Relaxed crystal structures

Ni2MnO4 (Cmmm), relaxed in r2SCAN+U:
{"group": "Cmmm", "cell": {"a": 5.933, "b": 8.309, "c": 2.892}, "sites": [["Mn", "2a", 0, 0, 0], ["Ni", "4f", 0.25, 0.25, 0.5], ["O", "4h", 0.2116, 0, 0.5], ["O", "4i", 0, 0.2281, 0]]}
